Relaxed crystal structures

Cs2MnO4 (Pnma), relaxed in r2SCAN+U:
{"group": "Pnma", "cell": {"a": 8.423, "b": 6.306, "c": 11.139}, "sites": [["Cs", "4c", 0.6679, 0.25, 0.4097], ["Cs", "4c", 0.9856, 0.25, 0.6939], ["Mn", "4c", 0.2359, 0.25, 0.4195], ["O", "4c", 0.0416, 0.25, 0.415], ["O", "4c", 0.2924, 0.25, 0.561], ["O", "8d", 0.3071, 0.0387, 0.3525]]}

Tl3MnO4 (P63), relaxed in r2SCAN+U:
{"group": "P6_3", "cell": {"a": 8.642, "c": 5.184}, "sites": [["Tl", "6c", 0.3622, 0.2779, 0.25], ["Mn", "2b", "1/3", "2/3", 0.2843], ["O", "2b", "1/3", "2/3", 0.6173], ["O", "6c", 0.4895, 0.6161, 0.1903]]}

Cs2MnSnO4 (Pca21), relaxed in r2SCAN+U:
{"group": "Pca2_1", "cell": {"a": 12.218, "b": 6.079, "c": 17.608}, "sites": [["Cs", "4a", 0.013, 0.5007, 0.0625], ["Cs", "4a", 0.9909, -0.0016, 0.9361], ["Cs", "4a", 0.2615, 0.5589, 0.185], ["Cs", "4a", 0.7397, 0.9439, 0.8126], ["Mn", "4a", 0.0059, 0.0031, 0.1871], ["Mn", "4a", 0.7408, 0.4573, 0.9358], ["Sn", "4a", 0.2613, 0.0423, 0.0624], ["Sn", "4a", 0.994, 0.4965, 0.8108], ["O", "4a", 0.2866, 0.3388, 0.022], ["O", "4a", 0.7111, 0.1523, 0.9805], ["O", "4a", 0.4012, 0.9257, 0.1], ["O", "4a", 0.5937, 0.5722, 0.895], ["O", "4a", 0.9819, 0.1965, 0.2806], ["O", "4a", 0.025, 0.3116, 0.7219], ["O", "4a", 0.1609, 0.0598, 0.149], ["O", "4a", 0.8431, 0.4426, 0.8444]]}

CsMnO2 (Pbca), relaxed in r2SCAN+U:
{"group": "Pbca", "cell": {"a": 6, "b": 11.988, "c": 16.924}, "sites": [["Cs", "8c", 0.7463, 0.0041, 0.0647], ["Cs", "8c", 0.8254, 0.2551, 0.1884], ["Mn", "8c", 0.2526, 0.0041, 0.1869], ["Mn", "8c", 0.3056, 0.2567, 0.0612], ["O", "8c", 0.6018, 0.2607, 0.0234], ["O", "8c", 0.2176, 0.393, 0.1094], ["O", "8c", 0.47, 0.9879, 0.2663], ["O", "8c", 0.2973, 0.1441, 0.1395]]}

Pb2MnO4 (P-421c), relaxed in r2SCAN+U:
{"group": "P-42_1c", "cell": {"a": 12.905, "c": 5.135}, "sites": [["Pb", "8e", 0.4228, 0.3761, 0.7449], ["Pb", "8e", 0.1707, 0.5017, 0.7051], ["Mn", "8e", 0.2734, 0.3032, 0.263], ["O", "8e", 0.3266, 0.2422, 0.5773], ["O", "8e", 0.2227, 0.3558, 0.9358], ["O", "8e", 0.4137, 0.3112, 0.1556], ["O", "8e", 0.2745, 0.4387, 0.4007]]}

Pb2MnTeO6 (R3), relaxed in r2SCAN+U:
{"group": "R3", "cell": {"a": 5.762, "c": 14.003}, "sites": [["Pb", "3a", 0, 0, 0.275], ["Pb", "3a", 0, 0, 0.7735], ["Mn", "3a", 0, 0, 0.0148], ["Te", "3a", 0, 0, 0.51], ["O", "9b", 0.2311, 0.3621, 0.092], ["O", "9b", 0.7811, 0.653, 0.9186]]}

Pb2MnUO6 (R3), relaxed in r2SCAN+U:
{"group": "R3", "cell": {"a": 5.932, "c": 14.474}, "sites": [["Pb", "3a", 0, 0, 0.275], ["Pb", "3a", 0, 0, 0.7803], ["Mn", "3a", 0, 0, 0.01], ["U", "3a", 0, 0, 0.5057], ["O", "9b", 0.2461, 0.3552, 0.083], ["O", "9b", 0.7691, 0.6739, 0.9132]]}

Pb2MnO4 (P42/mbc), relaxed in r2SCAN:
{"group": "P4_2/mbc", "cell": {"a": 8.559, "c": 5.885}, "sites": [["Pb", "8h", 0.1393, 0.1568, 0], ["Mn", "4d", 0, 0.5, 0.25], ["O", "8g", 0.3434, 0.8434, 0.25], ["O", "8h", 0.0938, 0.6132, 0]]}

TlMnO2 (P-1), relaxed in r2SCAN:
{"group": "P-1", "cell": {"a": 6.99, "b": 8.825, "c": 8.391, "alpha": 80.33, "beta": 101.09, "gamma": 62.32}, "sites": [["Tl", "2i", -0.0101, 0.552, 0.1972], ["Tl", "2i", 0.1537, 0.1039, 0.6027], ["Tl", "2i", 0.1313, 0.1036, 0.145], ["Mn", "2i", 0.4227, 0.6742, 0.037], ["Mn", "2i", 0.4216, 0.6749, 0.3698], ["Mn", "2i", 0.4228, 0.6745, 0.7041], ["O", "2i", 0.2141, 0.8074, 0.1455], ["O", "2i", 0.2313, 0.8251, 0.8122], ["O", "2i", 0.2342, 0.8303, 0.4797], ["O", "2i", 0.3675, 0.4472, 0.4077], ["O", "2i", 0.365, 0.4488, 0.072], ["O", "2i", 0.3687, 0.4497, 0.739]]}

TlMnO2 (P-1), relaxed in r2SCAN+U:
{"group": "P-1", "cell": {"a": 6.975, "b": 8.833, "c": 8.447, "alpha": 80.38, "beta": 101.26, "gamma": 62.7}, "sites": [["Tl", "2i", 0.991, 0.5537, 0.1961], ["Tl", "2i", 0.1523, 0.1043, 0.6028], ["Tl", "2i", 0.1292, 0.1048, 0.1451], ["Mn", "2i", 0.4236, 0.6751, 0.0377], ["Mn", "2i", 0.4224, 0.6759, 0.3707], ["Mn", "2i", 0.4226, 0.6748, 0.7049], ["O", "2i", 0.2151, 0.8091, 0.1461], ["O", "2i", 0.2321, 0.8267, 0.8129], ["O", "2i", 0.2347, 0.8316, 0.4807], ["O", "2i", 0.3673, 0.4468, 0.4069], ["O", "2i", 0.3646, 0.4484, 0.0718], ["O", "2i", 0.3676, 0.4484, 0.7386]]}

AgMnVO4 (Pnma), relaxed in r2SCAN+U:
{"group": "Pnma", "cell": {"a": 9.573, "b": 6.825, "c": 5.364}, "sites": [["Ag", "4c", 0.3501, 0.25, 1.002], ["Mn", "4a", 0, 0, 0], ["V", "4c", 0.1783, 0.25, 0.4801], ["O", "4c", 0.1186, 0.25, 0.7868], ["O", "4c", 0.3619, 0.25, 0.4425], ["O", "8d", 0.1156, 0.052, 0.324]]}

SrPbMnUO6 (Pc), relaxed in r2SCAN+U:
{"group": "Pn", "cell": {"a": 5.867, "b": 5.918, "c": 8.284, "beta": 89.73}, "sites": [["Sr", "2a", 0.99, 0.2913, 0.255], ["Pb", "2a", 0.0092, 0.2288, 0.7598], ["Mn", "2a", 1.0002, 0.7544, 0.0061], ["U", "2a", 0.0001, 0.7544, 0.5079], ["O", "2a", 0.0812, 0.7241, 0.2628], ["O", "2a", 0.9145, 0.7631, 0.751], ["O", "2a", 0.7051, 0.5303, 0.0527], ["O", "2a", 0.2981, 0.9646, 0.9597], ["O", "2a", 0.2158, 0.4557, 0.9652], ["O", "2a", 0.7879, 0.0471, 0.0485]]}

Tl2MnTeO6 (P-31c), relaxed in r2SCAN:
{"group": "P-31c", "cell": {"a": 5.101, "c": 15.487}, "sites": [["Tl", "4f", "1/3", "2/3", 0.9211], ["Mn", "2c", "1/3", "2/3", 0.25], ["Te", "2a", 0, 0, 0.25], ["O", "12i", 0.2886, 0.3378, 0.181]]}

Ag2MnTeO6 (P-31c), relaxed in r2SCAN:
{"group": "P-31c", "cell": {"a": 5.116, "c": 11.201}, "sites": [["Ag", "4f", "1/3", "2/3", 0.9655], ["Mn", "2c", "1/3", "2/3", 0.25], ["Te", "2a", 0, 0, 0.25], ["O", "12i", 0.2882, 0.3392, 0.1541]]}

PbBiMnO4 (Pbam), relaxed in r2SCAN:
{"group": "Pbam", "cell": {"a": 8.748, "b": 8.755, "c": 5.933}, "sites": [["Bi", "4g", 0.165, 0.1574, 0], ["Pb", "4h", 0.8539, 0.1563, 0.5], ["Mn", "4f", 0, 0.5, 0.255], ["O", "8i", 0.6746, 0.1782, 0.2455], ["O", "4g", 0.0945, 0.6155, 0], ["O", "4h", 0.3851, 0.087, 0.5]]}

PbBiMnO4 (P21/c), relaxed in r2SCAN+U:
{"group": "P2_1/a", "cell": {"a": 8.769, "b": 8.696, "c": 5.934, "beta": 92.13}, "sites": [["Bi", "4e", 0.17, 0.1621, 0.0217], ["Pb", "4e", 0.8551, 0.1518, 0.5322], ["Mn", "4e", 0.0055, 0.5006, 0.2551], ["O", "4e", 0.7046, 0.1501, 0.2288], ["O", "4e", 0.3411, 0.7996, 0.259], ["O", "4e", 0.0898, 0.6205, -0.0043], ["O", "4e", 0.3867, 0.0909, 0.4861]]}

PbBiMnO4 (P-421c), relaxed in r2SCAN+U:
{"group": "P-42_1c", "cell": {"a": 13.108, "c": 5.261}, "sites": [["Pb", "8e", 0.4115, 0.3774, 0.7288], ["Bi", "8e", 0.1881, 0.5311, 0.7386], ["Mn", "8e", 0.2501, 0.3313, 0.2506], ["O", "8e", 0.2982, 0.2626, 0.5583], ["O", "8e", 0.2078, 0.3932, 0.9346], ["O", "8e", 0.4143, 0.3278, 0.1428], ["O", "8e", 0.2547, 0.4673, 0.4121]]}

PbBiMnO4 (P21), relaxed in r2SCAN+U:
{"group": "P2_1", "cell": {"a": 8.848, "b": 8.302, "c": 6.148, "beta": 89.73}, "sites": [["Bi", "2a", 0.917, 0.1621, 0.0011], ["Bi", "2a", 0.5698, 0.152, 0.4984], ["Pb", "2a", 0.5879, 0.8666, 0.985], ["Pb", "2a", 0.9016, 0.8571, 0.4914], ["Mn", "2a", 0.7519, 0.5044, 0.2504], ["Mn", "2a", 0.7509, 0.4963, 0.7531], ["O", "2a", 0.415, 0.1536, 0.2412], ["O", "2a", 0.0603, 0.8347, 0.762], ["O", "2a", 0.0964, 0.8261, 0.2588], ["O", "2a", 0.4162, 0.2032, 0.7383], ["O", "2a", 0.8491, 0.6433, 1.0323], ["O", "2a", 0.6693, 0.3844, 0.0037], ["O", "2a", 0.1452, 0.0907, 0.4938], ["O", "2a", 0.3892, 0.9042, 0.5436]]}

PbBiMnO4 (Pc), relaxed in r2SCAN+U:
{"group": "Pc", "cell": {"a": 6.199, "b": 8.61, "c": 8.432, "beta": 89.1}, "sites": [["Bi", "2a", 0.005, 0.9081, 0.162], ["Bi", "2a", 0.4861, 0.5718, 0.1403], ["Pb", "2a", 0.9824, 0.6013, 0.8424], ["Pb", "2a", 0.507, 0.8998, 0.8413], ["Mn", "2a", 0.2428, 0.753, 0.4912], ["Mn", "2a", 0.7433, 0.7488, 0.4858], ["O", "2a", -0.0195, 0.8543, 0.6453], ["O", "2a", -0.0015, 0.6683, 0.3772], ["O", "2a", 0.4937, 0.8564, 0.5777], ["O", "2a", 0.4902, 0.5937, 0.3894], ["O", "2a", 0.7448, 0.5827, 0.6493], ["O", "2a", 0.2382, 0.9255, 0.3381], ["O", "2a", 0.7338, 0.9015, 0.3133], ["O", "2a", 0.2398, 0.5927, 0.6583]]}
